Relaxed structures: R-3m Bi2Te2Se(0001) on F-43m GaSb(111)A

4 cells of Bi2Te2Se(0001) on 4 of GaSb(111)A, with [2-1-10] along [10-1]; the film is strained by +0.3% and +0.3% in the plane and +0.6% along its normal. The learned potential PET-MAD placed the film on the substrate, for up to three pairs of terminations. DFT then relaxed up to 6 Å on each side of the interface, with the rest of the substrate held and the rest of the film rigid, and the same atoms of each slab alone.

The interface (24 Bi, 28 Ga, 28 Sb, 12 Se and 24 Te atoms), relaxed in r2SCAN+rVV10:
116
Lattice="8.6404 0 0 -4.3202 7.4828 0 0 0 67.2" pbc="T T F"
Ga 6.496 1.234 6.771
Sb -2.151 6.231 7.887
Sb 4.427 2.434 8.148
Sb -0.083 2.436 8.154
Sb 2.173 6.338 8.154
Ga 2.172 3.735 8.728
Ga -2.151 3.876 9.075
Ga -4.188 7.411 9.076
Ga -0.111 7.408 9.073
Sb 2.162 3.74 11.542
Sb -2.159 3.747 11.716
Sb -4.312 7.479 11.714
Sb -0.005 7.479 11.713
Ga 2.16 1.247 12.549
Ga 6.48 1.247 12.549
Ga 0 4.989 12.549
Ga 4.32 4.989 12.549
Sb 2.16 1.247 15.195
Sb 6.48 1.247 15.195
Sb 0 4.989 15.195
Sb 4.32 4.989 15.195
Ga 0 2.494 16.076
Ga 4.32 2.494 16.076
Ga -2.16 6.236 16.076
Ga 2.16 6.236 16.076
Sb 0 2.494 18.722
Sb 4.32 2.494 18.722
Sb -2.16 6.236 18.722
Sb 2.16 6.236 18.722
Ga 0 0 19.604
Ga 4.32 0 19.604
Ga -2.16 3.741 19.604
Ga 2.16 3.741 19.604
Sb 0 0 22.249
Sb 4.32 0 22.249
Sb -2.16 3.741 22.249
Sb 2.16 3.741 22.249
Ga 2.16 1.247 23.131
Ga 6.48 1.247 23.131
Ga 0 4.989 23.131
Ga 4.32 4.989 23.131
Sb 2.142 1.246 25.763
Sb 6.49 1.238 25.765
Sb -0.02 4.997 25.798
Sb 4.309 5 25.763
Ga 4.319 2.492 26.602
Ga -0.003 2.497 26.698
Ga -2.183 6.246 26.709
Ga 2.153 6.231 26.699
Sb 4.343 2.474 29.265
Sb 0.007 2.18 29.355
Sb -2.529 6.442 29.362
Sb 2.428 6.375 29.356
Ga 2.044 3.801 29.62
Ga -2.01 3.86 29.601
Ga -0.034 7.284 29.601
Te 8.603 0.006 32.496
Te 4.294 0.002 32.556
Te 2.138 3.739 32.558
Te 6.453 3.74 32.556
Bi 2.088 1.224 34.297
Bi 6.486 1.228 34.308
Bi -0.033 4.992 34.298
Bi 4.291 5.038 34.296
Se -0.027 2.496 36.103
Se 4.287 2.498 36.14
Se -2.187 6.236 36.096
Se 2.132 6.236 36.103
Bi 4.288 0.004 37.961
Bi 8.608 0.004 37.961
Bi 2.127 3.745 37.961
Bi 6.448 3.745 37.961
Te 2.128 1.251 39.716
Te 6.448 1.251 39.716
Te -0.032 4.992 39.716
Te 4.288 4.992 39.716
Te -0.032 2.497 42.899
Te 4.288 2.497 42.899
Te -2.192 6.239 42.899
Te 2.128 6.239 42.899
Bi 4.288 0.003 44.654
Bi 8.608 0.003 44.654
Bi 2.128 3.745 44.654
Bi 6.448 3.745 44.654
Se 2.127 1.25 46.498
Se 6.448 1.25 46.498
Se -0.033 4.992 46.498
Se 4.288 4.992 46.498
Bi -0.033 2.498 48.341
Bi 4.287 2.498 48.341
Bi -2.193 6.24 48.341
Bi 2.127 6.24 48.341
Te 4.288 0.004 50.096
Te 8.608 0.004 50.096
Te 2.128 3.745 50.096
Te 6.448 3.745 50.096
Te 2.128 1.25 53.279
Te 6.448 1.25 53.279
Te -0.032 4.992 53.279
Te 4.288 4.992 53.279
Bi -0.033 2.498 55.034
Bi 4.288 2.498 55.034
Bi -2.193 6.239 55.034
Bi 2.128 6.239 55.034
Se 4.287 0.009 56.864
Se 8.608 0.009 56.864
Se 2.127 3.75 56.864
Se 6.447 3.75 56.864
Bi 2.127 1.258 58.71
Bi 6.447 1.258 58.71
Bi -0.033 4.999 58.71
Bi 4.287 4.999 58.71
Te -0.032 2.507 60.46
Te 4.288 2.507 60.46
Te -2.192 6.249 60.46
Te 2.128 6.249 60.46

The strained slab of R-3m Bi2Te2Se(0001) alone (24 Bi, 12 Se and 24 Te atoms), relaxed in r2SCAN+rVV10:
60
Lattice="8.6404 0 0 -4.3202 7.4828 0 0 0 40.96" pbc="T T F"
Te 2.143 3.735 6.522
Te 6.467 3.735 6.523
Te -0.015 7.473 6.524
Te 4.304 7.476 6.52
Bi 2.142 1.241 8.268
Bi 6.463 1.241 8.268
Bi -0.017 4.981 8.27
Bi 4.304 4.982 8.268
Se -0.019 2.485 10.113
Se 4.302 2.486 10.109
Se -2.178 6.227 10.111
Se 2.142 6.227 10.112
Bi 2.136 3.729 11.941
Bi 6.456 3.729 11.941
Bi -0.024 7.471 11.941
Bi 4.296 7.471 11.941
Te 2.136 1.235 13.696
Te 6.457 1.235 13.696
Te -0.024 4.976 13.696
Te 4.296 4.976 13.696
Te -0.024 2.481 16.879
Te 4.297 2.481 16.879
Te -2.184 6.223 16.879
Te 2.137 6.223 16.879
Bi 2.136 3.729 18.634
Bi 6.456 3.729 18.634
Bi -0.024 7.47 18.634
Bi 4.296 7.47 18.634
Se 2.136 1.234 20.477
Se 6.456 1.234 20.477
Se -0.024 4.976 20.477
Se 4.296 4.976 20.477
Bi -0.024 2.482 22.321
Bi 4.296 2.482 22.321
Bi -2.184 6.224 22.321
Bi 2.136 6.224 22.321
Te 2.136 3.729 24.075
Te 6.457 3.729 24.075
Te -0.024 7.47 24.075
Te 4.296 7.47 24.075
Te 2.136 1.234 27.259
Te 6.457 1.234 27.259
Te -0.024 4.976 27.259
Te 4.297 4.976 27.259
Bi -0.024 2.482 29.013
Bi 4.296 2.482 29.013
Bi -2.184 6.223 29.013
Bi 2.136 6.223 29.013
Se 2.136 3.734 30.844
Se 6.456 3.734 30.844
Se -0.024 7.476 30.844
Se 4.296 7.476 30.844
Bi 2.135 1.242 32.69
Bi 6.456 1.242 32.69
Bi -0.025 4.983 32.69
Bi 4.296 4.983 32.69
Te -0.023 2.491 34.44
Te 4.297 2.491 34.44
Te -2.183 6.233 34.44
Te 2.137 6.233 34.44

The interface (24 Bi, 28 Ga, 28 Sb, 12 Se and 24 Te atoms), relaxed in r2SCAN+rVV10:
116
Lattice="8.6404 0 0 -4.3202 7.4828 0 0 0 67.2" pbc="T T F"
Sb 4.328 2.41 6.681
Sb -2.087 6.268 6.686
Sb 2.109 6.266 6.691
Ga 2.681 4.026 7.909
Ga 5.975 4.029 7.909
Ga 4.331 6.895 7.911
Ga 0.008 7.478 7.883
Sb 0.008 0.006 10.503
Sb -2.148 3.733 10.504
Sb 2.162 3.735 10.505
Sb 0.007 7.478 10.531
Ga 2.177 1.242 11.398
Ga 6.477 1.24 11.398
Ga 0.006 4.994 11.398
Ga 4.328 4.988 11.413
Sb 2.16 1.247 14.055
Sb 6.48 1.247 14.055
Sb 0 4.989 14.055
Sb 4.32 4.989 14.055
Ga 0 2.494 14.937
Ga 4.32 2.494 14.937
Ga -2.16 6.236 14.937
Ga 2.16 6.236 14.937
Sb 0 2.494 17.583
Sb 4.32 2.494 17.583
Sb -2.16 6.236 17.583
Sb 2.16 6.236 17.583
Ga 0 0 18.465
Ga 4.32 0 18.465
Ga -2.16 3.741 18.465
Ga 2.16 3.741 18.465
Sb 0 0 21.11
Sb 4.32 0 21.11
Sb -2.16 3.741 21.11
Sb 2.16 3.741 21.11
Ga 2.16 1.247 21.992
Ga 6.48 1.247 21.992
Ga 0 4.989 21.992
Ga 4.32 4.989 21.992
Sb 2.16 1.247 24.638
Sb 6.48 1.247 24.638
Sb 0 4.989 24.638
Sb 4.32 4.989 24.638
Ga 4.318 2.487 25.461
Ga -2.155 6.241 25.461
Ga 2.152 6.24 25.461
Ga -0.003 2.497 25.69
Sb 4.335 2.272 28.083
Sb -1.955 6.341 28.084
Sb 1.95 6.365 28.087
Sb -0.004 2.506 28.485
Ga 2.334 3.846 28.857
Ga 6.289 3.857 28.888
Ga 4.323 7.297 28.855
Ga 4.302 0.017 29.788
Sb 4.302 5.009 30.497
Te -0.002 2.518 32.612
Te 4.32 2.487 32.628
Te -2.136 6.272 32.626
Te 2.129 6.276 32.623
Bi -0.007 0.024 34.376
Bi -2.167 3.767 34.379
Bi 2.155 3.768 34.378
Bi 4.316 0.022 34.451
Se 2.15 1.276 36.236
Se 6.478 1.277 36.242
Se -0.007 5.009 36.242
Se 4.311 5.016 36.229
Bi -0.012 2.524 38.083
Bi 4.309 2.524 38.083
Bi -2.172 6.265 38.083
Bi 2.148 6.265 38.083
Te -0.011 0.029 39.837
Te 4.309 0.029 39.837
Te -2.171 3.771 39.837
Te 2.149 3.771 39.837
Te 2.149 1.276 43.02
Te 6.469 1.276 43.02
Te -0.011 5.017 43.02
Te 4.309 5.017 43.02
Bi -0.012 2.523 44.775
Bi 4.309 2.523 44.775
Bi -2.172 6.265 44.775
Bi 2.148 6.265 44.775
Se -0.012 0.029 46.619
Se 4.309 0.029 46.619
Se -2.172 3.77 46.619
Se 2.149 3.77 46.619
Bi 2.148 1.277 48.462
Bi 6.469 1.277 48.462
Bi -0.012 5.018 48.462
Bi 4.309 5.018 48.462
Te -0.011 2.523 50.217
Te 4.309 2.523 50.217
Te -2.171 6.265 50.217
Te 2.149 6.265 50.217
Te -0.011 0.029 53.4
Te 4.309 0.029 53.4
Te -2.171 3.77 53.4
Te 2.149 3.77 53.4
Bi 2.148 1.276 55.155
Bi 6.469 1.276 55.155
Bi -0.012 5.017 55.155
Bi 4.309 5.017 55.155
Se -0.012 2.529 56.985
Se 4.308 2.529 56.985
Se -2.172 6.27 56.985
Se 2.148 6.27 56.985
Bi -0.012 0.036 58.831
Bi 4.308 0.036 58.831
Bi -2.172 3.778 58.831
Bi 2.148 3.778 58.831
Te 2.149 1.286 60.581
Te 6.469 1.286 60.581
Te -0.011 5.027 60.581
Te 4.309 5.027 60.581
